Relaxed structures from a DFT study of interstitial Zn at the Frank partial of interstitial type in Si (Fd-3m)

They can include metastable forms and reference structures, such as a clean host or a free molecule. Learned potentials proposed many of the starting structures, and made any amorphous part.

The defect in the dipole's cell (Si624Zn), relaxed in r2SCAN:
625
Lattice="20.0514 -20.3168 -0.0005 20.2121 20.3168 -0.0013 0 0 15.3992" pbc="T T T"
Si 25.357 -12.405 0.015
Si 18.652 -9.757 0.011
Si 20.9 -9.013 0.034
Si 14.137 -6.761 0.036
Si 18.804 9.022 0.034
Si 21.05 9.777 0.01
Si 14.339 12.391 0.018
Si 25.372 -10.065 0.053
Si 27.657 -9.542 0.099
Si 27.654 -7.165 0.114
Si 20.923 -6.663 0.074
Si 29.928 -6.619 0.111
Si 23.202 -5.982 0.096
Si 16.372 -5.894 0.061
Si 29.947 -4.243 0.143
Si 23.244 -3.606 0.137
Si 16.385 -3.515 0.113
Si 11.802 -2.802 0.114
Si 18.663 -2.738 0.124
Si 21.053 2.752 0.124
Si 27.903 2.841 0.118
Si 23.334 3.537 0.114
Si 16.461 3.602 0.135
Si 23.337 5.925 0.055
Si 16.504 5.978 0.096
Si 9.781 6.552 0.129
Si 18.782 6.67 0.073
Si 12.047 7.128 0.116
Si 12.045 9.507 0.1
Si 14.327 10.048 0.055
Si 25.531 -2.906 0.168
Si 18.718 -0.365 0.189
Si 20.995 0.376 0.192
Si 14.174 2.89 0.164
Si 9.76 4.158 0.173
Si 25.515 -0.481 0.284
Si 14.18 0.472 0.276
Si 11.917 -0.291 0.422
Si 27.767 0.276 0.476
Si 8.293 -1.329 1.466
Si 31.355 1.383 1.494
Si 6.005 -1.129 1.59
Si 5.945 1.131 1.648
Si 33.645 1.161 1.6
Si 19.725 -19.144 1.749
Si 35.821 -1.941 1.74
Si 33.709 -1.104 1.664
Si 3.834 1.957 1.734
Si 37.788 1.982 1.733
Si 22.075 18.357 1.728
Si 19.926 19.163 1.748
Si 17.556 -15.992 1.829
Si 19.752 -15.205 1.848
Si 6.383 -4.751 1.835
Si 8.503 -3.622 1.835
Si 31.196 3.709 1.835
Si 33.319 4.813 1.825
Si 19.931 15.22 1.85
Si 22.124 16.017 1.83
Si 24.115 -16.062 1.865
Si 26.442 -13.259 1.94
Si 13.097 -13.174 1.852
Si 19.751 -12.875 1.891
Si 15.278 -12.215 1.875
Si 21.986 -12.153 1.913
Si 15.28 -9.857 1.917
Si 10.815 -9.537 1.879
Si 17.507 -9.013 1.939
Si 10.857 -7.165 1.876
Si 33.329 -4.743 1.892
Si 35.619 -4.245 1.866
Si 26.703 3.766 1.936
Si 6.361 4.735 1.894
Si 26.696 6.159 1.91
Si 28.847 7.281 1.864
Si 22.2 9.042 1.938
Si 28.885 9.646 1.867
Si 24.423 9.913 1.912
Si 17.706 12.156 1.916
Si 24.429 12.267 1.879
Si 19.939 12.889 1.892
Si 13.253 13.246 1.941
Si 26.613 13.242 1.857
Si 28.743 -10.456 2.029
Si 22.005 -9.821 1.956
Si 24.282 -9.204 1.98
Si 31.006 -7.525 2.036
Si 24.299 -6.846 2.016
Si 17.522 -6.651 1.982
Si 26.582 -6.239 2.044
Si 12.983 -6.013 1.964
Si 19.783 -5.885 2.002
Si 12.971 -3.582 2.029
Si 19.813 -3.519 2.044
Si 15.233 -2.73 2.046
Si 19.895 3.532 2.042
Si 19.925 5.896 2.001
Si 13.116 6.198 2.044
Si 22.185 6.679 1.977
Si 15.395 6.822 2.017
Si 8.696 7.484 2.039
Si 15.416 9.185 1.982
Si 17.689 9.819 1.957
Si 10.961 10.419 2.028
Si 26.618 -3.839 2.078
Si 28.926 -3.281 2.085
Si 22.099 -2.8 2.064
Si 22.135 -0.415 2.125
Si 17.578 0.423 2.121
Si 17.606 2.799 2.063
Si 24.497 2.761 2.052
Si 10.796 3.153 2.132
Si 13.077 3.794 2.079
Si 15.31 -0.338 2.174
Si 24.405 0.344 2.184
Si 28.804 -0.907 2.426
Si 10.878 0.718 2.423
Si 8.822 -0.063 3.329
Si 30.833 0.01 3.287
Si 5.026 -1.916 3.538
Si 34.62 1.951 3.547
Si 32.535 -1.616 3.596
Si 2.87 -1.153 3.642
Si 7.147 1.599 3.567
Si 20.745 -18.341 3.675
Si 36.824 -1.139 3.662
Si 2.832 1.159 3.658
Si 36.777 1.175 3.65
Si 34.507 4.245 3.745
Si 18.912 18.359 3.677
Si 20.826 -16.001 3.769
Si 23.044 -15.266 3.792
Si 16.465 -15.224 3.76
Si 23.076 -12.955 3.837
Si 16.428 -12.903 3.801
Si 18.639 -12.106 3.82
Si 11.993 -10.135 3.808
Si 14.147 -9.113 3.847
Si 7.574 -7.678 3.789
Si 9.71 -6.521 3.796
Si 5.178 -4.204 3.751
Si 9.728 -4.133 3.783
Si 32.244 -3.906 3.82
Si 7.446 3.88 3.816
Si 30.083 4.496 3.763
Si 30.081 6.802 3.786
Si 32.2 7.852 3.782
Si 25.581 9.212 3.843
Si 27.744 10.278 3.807
Si 21.051 12.119 3.82
Si 23.261 12.935 3.801
Si 16.614 12.96 3.838
Si 16.638 15.276 3.795
Si 23.221 15.255 3.76
Si 18.853 16.016 3.77
Si 25.356 -12.404 3.866
Si 25.371 -10.064 3.905
Si 18.639 -9.769 3.863
Si 20.884 -9.035 3.885
Si 14.15 -6.735 3.887
Si 20.899 -6.693 3.926
Si 23.17 -6.034 3.947
Si 16.383 -5.881 3.913
Si 27.966 3.547 3.879
Si 23.338 5.928 3.906
Si 16.503 5.978 3.945
Si 18.782 6.671 3.923
Si 25.564 6.824 3.877
Si 18.804 9.022 3.884
Si 12.045 9.505 3.95
Si 21.05 9.778 3.861
Si 14.327 10.048 3.905
Si 14.339 12.392 3.868
Si 27.658 -9.543 3.952
Si 27.653 -7.165 3.969
Si 29.925 -6.606 3.981
Si 29.938 -4.223 4.026
Si 23.192 -3.678 3.983
Si 16.392 -3.506 3.964
Si 25.459 -3.006 4.013
Si 11.802 -2.803 3.966
Si 18.669 -2.733 3.975
Si 18.719 -0.362 4.038
Si 20.994 0.379 4.038
Si 21.049 2.753 3.97
Si 14.173 2.892 4.013
Si 23.325 3.544 3.955
Si 16.46 3.603 3.985
Si 9.76 4.158 4.023
Si 9.781 6.552 3.979
Si 12.048 7.128 3.966
Si 25.397 -0.63 4.143
Si 14.179 0.473 4.126
Zn 28.871 1.48 4.205
Si 11.917 -0.291 4.272
Si 27.686 -0.487 4.411
Si 8.293 -1.329 5.316
Si 31.295 1.375 5.326
Si 6.005 -1.129 5.44
Si 33.609 1.159 5.435
Si 33.707 -1.106 5.526
Si 5.945 1.131 5.498
Si 19.731 -19.144 5.596
Si 35.823 -1.936 5.589
Si 3.834 1.957 5.583
Si 37.795 1.983 5.579
Si 22.076 18.357 5.576
Si 19.927 19.163 5.595
Si 24.115 -16.062 5.715
Si 17.556 -15.993 5.68
Si 19.751 -15.205 5.699
Si 13.093 -13.172 5.71
Si 19.75 -12.876 5.742
Si 15.275 -12.215 5.734
Si 10.817 -9.538 5.737
Si 10.859 -7.166 5.735
Si 6.383 -4.751 5.685
Si 35.617 -4.241 5.717
Si 8.503 -3.622 5.685
Si 31.186 3.72 5.659
Si 6.361 4.735 5.744
Si 33.318 4.815 5.68
Si 28.85 7.276 5.731
Si 28.888 9.642 5.741
Si 24.429 12.267 5.73
Si 19.938 12.889 5.742
Si 26.613 13.242 5.709
Si 19.931 15.221 5.699
Si 22.124 16.017 5.68
Si 26.443 -13.259 5.791
Si 21.985 -12.155 5.765
Si 15.279 -9.857 5.771
Si 22.004 -9.823 5.807
Si 24.281 -9.207 5.835
Si 17.506 -9.013 5.793
Si 17.521 -6.651 5.835
Si 12.984 -6.013 5.817
Si 33.329 -4.748 5.751
Si 26.71 6.134 5.833
Si 22.186 6.678 5.829
Si 22.2 9.041 5.789
Si 15.415 9.185 5.832
Si 17.689 9.819 5.806
Si 24.423 9.913 5.767
Si 17.706 12.155 5.765
Si 13.255 13.243 5.796
Si 28.743 -10.458 5.88
Si 31.009 -7.531 5.893
Si 24.297 -6.85 5.872
Si 26.579 -6.246 5.902
Si 19.782 -5.885 5.855
Si 26.606 -3.848 5.936
Si 12.971 -3.582 5.882
Si 19.814 -3.52 5.898
Si 22.101 -2.8 5.913
Si 15.234 -2.73 5.896
Si 17.606 2.799 5.913
Si 24.504 2.755 5.865
Si 19.896 3.532 5.892
Si 26.733 3.726 5.884
Si 13.077 3.794 5.929
Si 19.925 5.896 5.85
Si 13.116 6.198 5.894
Si 15.395 6.822 5.867
Si 8.696 7.483 5.889
Si 10.962 10.415 5.88
Si 22.127 -0.414 5.973
Si 15.31 -0.337 6.024
Si 24.393 0.345 6.028
Si 17.578 0.424 5.971
Si 10.796 3.153 5.982
Si 28.918 -3.342 6.057
Si 10.878 0.719 6.273
Si 28.819 -1 6.418
Si 8.822 -0.062 7.179
Si 30.827 0.053 7.186
Si 5.025 -1.916 7.387
Si 32.516 -1.597 7.446
Si 7.146 1.599 7.417
Si 34.611 1.95 7.382
Si 20.745 -18.342 7.525
Si 2.869 -1.151 7.491
Si 36.827 -1.138 7.512
Si 2.832 1.159 7.508
Si 36.772 1.175 7.484
Si 18.914 18.36 7.524
Si 20.826 -16.001 7.62
Si 23.044 -15.267 7.643
Si 16.466 -15.222 7.611
Si 7.572 -7.67 7.645
Si 9.709 -6.517 7.65
Si 5.177 -4.204 7.601
Si 9.727 -4.131 7.635
Si 29.972 4.192 7.622
Si 34.508 4.244 7.597
Si 29.994 6.587 7.638
Si 32.129 7.742 7.638
Si 16.639 15.274 7.643
Si 23.221 15.255 7.61
Si 18.853 16.017 7.619
Si 23.076 -12.956 7.687
Si 16.434 -12.899 7.654
Si 25.356 -12.406 7.718
Si 18.646 -12.098 7.672
Si 11.959 -10.211 7.66
Si 18.651 -9.757 7.714
Si 14.121 -9.152 7.699
Si 20.899 -9.014 7.736
Si 14.137 -6.761 7.738
Si 32.245 -3.893 7.672
Si 7.446 3.881 7.666
Si 25.557 6.849 7.749
Si 18.803 9.022 7.733
Si 25.576 9.231 7.707
Si 21.05 9.777 7.711
Si 27.741 10.289 7.666
Si 21.051 12.118 7.67
Si 14.34 12.39 7.721
Si 23.26 12.935 7.652
Si 16.615 12.959 7.687
Si 25.371 -10.067 7.758
Si 27.657 -9.546 7.804
Si 27.657 -7.17 7.824
Si 20.923 -6.664 7.776
Si 23.202 -5.983 7.798
Si 16.372 -5.894 7.764
Si 23.243 -3.606 7.836
Si 16.385 -3.515 7.815
Si 11.802 -2.802 7.817
Si 18.663 -2.738 7.826
Si 21.056 2.751 7.816
Si 27.915 2.825 7.768
Si 23.342 3.533 7.793
Si 16.461 3.603 7.835
Si 23.341 5.922 7.755
Si 16.503 5.978 7.795
Si 9.781 6.551 7.829
Si 18.782 6.67 7.772
Si 12.048 7.128 7.817
Si 12.046 9.505 7.803
Si 14.327 10.046 7.757
Si 29.938 -6.649 7.86
Si 29.958 -4.285 7.93
Si 25.531 -2.908 7.865
Si 18.715 -0.366 7.889
Si 20.99 0.376 7.889
Si 14.173 2.891 7.863
Si 9.76 4.157 7.873
Si 25.52 -0.483 7.976
Si 14.179 0.473 7.976
Si 11.917 -0.291 8.123
Si 27.788 0.254 8.129
Si 8.291 -1.328 9.167
Si 31.366 1.346 9.171
Si 6.004 -1.127 9.289
Si 5.944 1.132 9.347
Si 33.655 1.15 9.295
Si 19.723 -19.142 9.441
Si 35.835 -1.947 9.439
Si 33.726 -1.114 9.364
Si 3.832 1.957 9.434
Si 37.785 1.983 9.422
Si 22.073 18.361 9.425
Si 19.924 19.164 9.446
Si 17.556 -15.992 9.53
Si 19.752 -15.203 9.549
Si 6.38 -4.747 9.537
Si 8.501 -3.62 9.536
Si 31.186 3.652 9.523
Si 33.302 4.791 9.53
Si 19.931 15.221 9.548
Si 22.121 16.022 9.527
Si 24.116 -16.063 9.564
Si 26.443 -13.26 9.642
Si 13.081 -13.197 9.559
Si 19.755 -12.872 9.592
Si 15.265 -12.224 9.581
Si 21.989 -12.148 9.615
Si 15.275 -9.867 9.619
Si 10.811 -9.557 9.584
Si 17.504 -9.015 9.642
Si 10.857 -7.179 9.582
Si 33.333 -4.741 9.598
Si 35.625 -4.249 9.569
Si 6.361 4.734 9.595
Si 26.726 6.057 9.649
Si 28.843 7.23 9.574
Si 22.198 9.038 9.638
Si 28.889 9.611 9.581
Si 24.417 9.92 9.625
Si 17.706 12.155 9.614
Si 24.425 12.273 9.585
Si 19.937 12.889 9.59
Si 13.256 13.247 9.647
Si 26.609 13.247 9.562
Si 28.745 -10.459 9.732
Si 22.012 -9.814 9.657
Si 24.288 -9.192 9.683
Si 24.31 -6.829 9.719
Si 17.521 -6.654 9.684
Si 26.592 -6.218 9.746
Si 12.98 -6.022 9.666
Si 19.784 -5.883 9.704
Si 12.969 -3.587 9.731
Si 19.816 -3.519 9.746
Si 15.231 -2.733 9.747
Si 24.483 2.747 9.732
Si 19.899 3.53 9.739
Si 26.744 3.604 9.7
Si 19.925 5.895 9.7
Si 13.116 6.195 9.743
Si 22.186 6.673 9.677
Si 15.395 6.821 9.718
Si 8.697 7.482 9.74
Si 15.416 9.184 9.683
Si 17.688 9.819 9.655
Si 10.967 10.403 9.742
Si 31.016 -7.547 9.764
Si 26.625 -3.81 9.782
Si 28.906 -3.185 9.84
Si 22.105 -2.792 9.764
Si 22.131 -0.414 9.82
Si 17.576 0.422 9.821
Si 17.608 2.798 9.761
Si 10.796 3.152 9.832
Si 13.078 3.792 9.779
Si 15.309 -0.339 9.874
Si 24.398 0.348 9.872
Si 28.813 -0.738 10.141
Si 10.877 0.719 10.123
Si 8.821 -0.06 11.029
Si 30.854 0.076 11.042
Si 5.023 -1.911 11.237
Si 34.634 1.942 11.243
Si 32.528 -1.587 11.285
Si 2.866 -1.151 11.342
Si 36.789 1.174 11.342
Si 7.144 1.599 11.268
Si 20.739 -18.34 11.372
Si 5.173 -4.197 11.45
Si 36.829 -1.14 11.364
Si 2.827 1.16 11.356
Si 34.505 4.235 11.445
Si 18.916 18.358 11.377
Si 20.828 -16 11.468
Si 23.046 -15.265 11.492
Si 16.462 -15.224 11.459
Si 23.08 -12.952 11.536
Si 16.431 -12.902 11.501
Si 18.645 -12.098 11.52
Si 11.958 -10.218 11.509
Si 14.119 -9.156 11.547
Si 9.708 -6.525 11.495
Si 9.726 -4.136 11.483
Si 32.247 -3.878 11.517
Si 7.446 3.879 11.516
Si 29.966 4.177 11.472
Si 29.99 6.572 11.489
Si 32.124 7.734 11.486
Si 25.583 9.195 11.54
Si 27.741 10.268 11.506
Si 21.048 12.119 11.519
Si 27.784 12.632 11.487
Si 23.252 12.948 11.498
Si 16.618 12.956 11.539
Si 16.645 15.27 11.495
Si 23.216 15.265 11.459
Si 18.857 16.015 11.47
Si 25.36 -12.399 11.566
Si 25.376 -10.057 11.605
Si 18.651 -9.757 11.562
Si 20.9 -9.012 11.584
Si 14.137 -6.764 11.587
Si 20.925 -6.661 11.625
Si 23.205 -5.977 11.646
Si 16.372 -5.895 11.612
Si 23.339 5.915 11.606
Si 16.503 5.976 11.645
Si 18.78 6.669 11.622
Si 25.572 6.796 11.575
Si 18.801 9.021 11.583
Si 21.047 9.777 11.559
Si 14.328 10.047 11.607
Si 14.342 12.392 11.57
Si 27.662 -9.534 11.651
Si 27.658 -7.152 11.668
Si 29.924 -6.579 11.684
Si 29.938 -4.178 11.733
Si 23.248 -3.6 11.686
Si 16.386 -3.516 11.664
Si 25.534 -2.894 11.715
Si 11.8 -2.805 11.665
Si 18.665 -2.738 11.675
Si 18.717 -0.366 11.738
Si 20.994 0.377 11.738
Si 21.05 2.75 11.67
Si 27.899 2.829 11.651
Si 14.174 2.89 11.713
Si 23.329 3.532 11.655
Si 16.462 3.601 11.684
Si 9.759 4.156 11.723
Si 9.782 6.549 11.679
Si 12.05 7.118 11.669
Si 12.051 9.49 11.655
Si 25.521 -0.469 11.828
Si 14.179 0.472 11.826
Si 11.916 -0.293 11.972
Si 27.78 0.296 11.987
Si 8.291 -1.328 13.014
Si 31.371 1.359 13.028
Si 6.003 -1.127 13.14
Si 33.718 -1.111 13.22
Si 5.941 1.132 13.198
Si 33.658 1.152 13.15
Si 19.729 -19.143 13.296
Si 35.828 -1.945 13.289
Si 3.829 1.957 13.283
Si 37.794 1.983 13.28
Si 22.074 18.36 13.279
Si 19.925 19.164 13.298
Si 24.115 -16.063 13.414
Si 17.559 -15.991 13.377
Si 19.754 -15.202 13.397
Si 13.083 -13.195 13.406
Si 19.756 -12.872 13.439
Si 15.267 -12.223 13.429
Si 10.812 -9.557 13.431
Si 10.857 -7.179 13.429
Si 6.38 -4.746 13.381
Si 33.332 -4.738 13.444
Si 35.624 -4.247 13.415
Si 8.501 -3.62 13.382
Si 31.187 3.663 13.376
Si 6.361 4.734 13.443
Si 33.305 4.795 13.379
Si 28.843 7.231 13.424
Si 28.889 9.612 13.428
Si 24.414 9.924 13.448
Si 24.424 12.276 13.419
Si 19.938 12.889 13.442
Si 26.609 13.248 13.402
Si 19.932 15.22 13.4
Si 22.123 16.021 13.381
Si 26.443 -13.259 13.489
Si 21.991 -12.147 13.463
Si 15.276 -9.866 13.468
Si 22.013 -9.813 13.505
Si 24.288 -9.19 13.531
Si 17.505 -9.015 13.49
Si 17.522 -6.653 13.532
Si 12.98 -6.022 13.514
Si 19.924 5.895 13.549
Si 26.724 6.065 13.507
Si 22.184 6.675 13.525
Si 22.197 9.04 13.485
Si 15.417 9.184 13.532
Si 17.689 9.818 13.507
Si 17.707 12.154 13.467
Si 13.255 13.251 13.492
Si 28.744 -10.457 13.577
Si 31.01 -7.533 13.579
Si 24.31 -6.827 13.568
Si 26.592 -6.215 13.595
Si 19.784 -5.883 13.552
Si 26.626 -3.806 13.631
Si 12.969 -3.587 13.579
Si 19.817 -3.519 13.595
Si 22.106 -2.791 13.615
Si 15.231 -2.733 13.595
Si 24.481 2.749 13.592
Si 17.607 2.798 13.613
Si 19.898 3.53 13.593
Si 26.739 3.615 13.571
Si 13.078 3.791 13.63
Si 13.117 6.193 13.597
Si 15.395 6.821 13.567
Si 8.697 7.484 13.588
Si 10.964 10.413 13.573
Si 28.905 -3.168 13.692
Si 22.132 -0.413 13.672
Si 15.31 -0.339 13.723
Si 24.397 0.349 13.728
Si 17.578 0.422 13.671
Si 10.796 3.152 13.682
Si 28.803 -0.718 14.006
Si 10.877 0.718 13.972
Si 8.821 -0.062 14.878
Si 30.846 0.097 14.899
Si 5.025 -1.916 15.087
Si 32.508 -1.584 15.137
Si 7.145 1.599 15.116
Si 34.632 1.949 15.097
Si 20.741 -18.342 15.227
Si 2.869 -1.151 15.193
Si 36.825 -1.14 15.213
Si 2.83 1.16 15.209
Si 36.785 1.174 15.195
Si 18.913 18.358 15.228
Si 20.826 -16.001 15.318
Si 23.044 -15.267 15.341
Si 16.469 -15.22 15.306
Si 16.437 -12.898 15.347
Si 7.571 -7.667 15.33
Si 9.709 -6.515 15.34
Si 5.177 -4.204 15.3
Si 9.727 -4.13 15.329
Si 29.971 4.192 15.324
Si 34.513 4.244 15.293
Si 29.995 6.588 15.341
Si 32.13 7.743 15.332
Si 27.739 10.292 15.343
Si 23.261 12.934 15.348
Si 16.64 15.273 15.344
Si 23.221 15.255 15.31
Si 18.854 16.015 15.32
Si 23.076 -12.955 15.385
Si 18.649 -12.096 15.367
Si 11.959 -10.211 15.357
Si 14.121 -9.152 15.394
Si 32.246 -3.882 15.364
Si 7.446 3.881 15.365
Si 25.547 6.865 15.393
Si 25.571 9.24 15.37
Si 21.051 12.118 15.369
Si 16.615 12.958 15.388
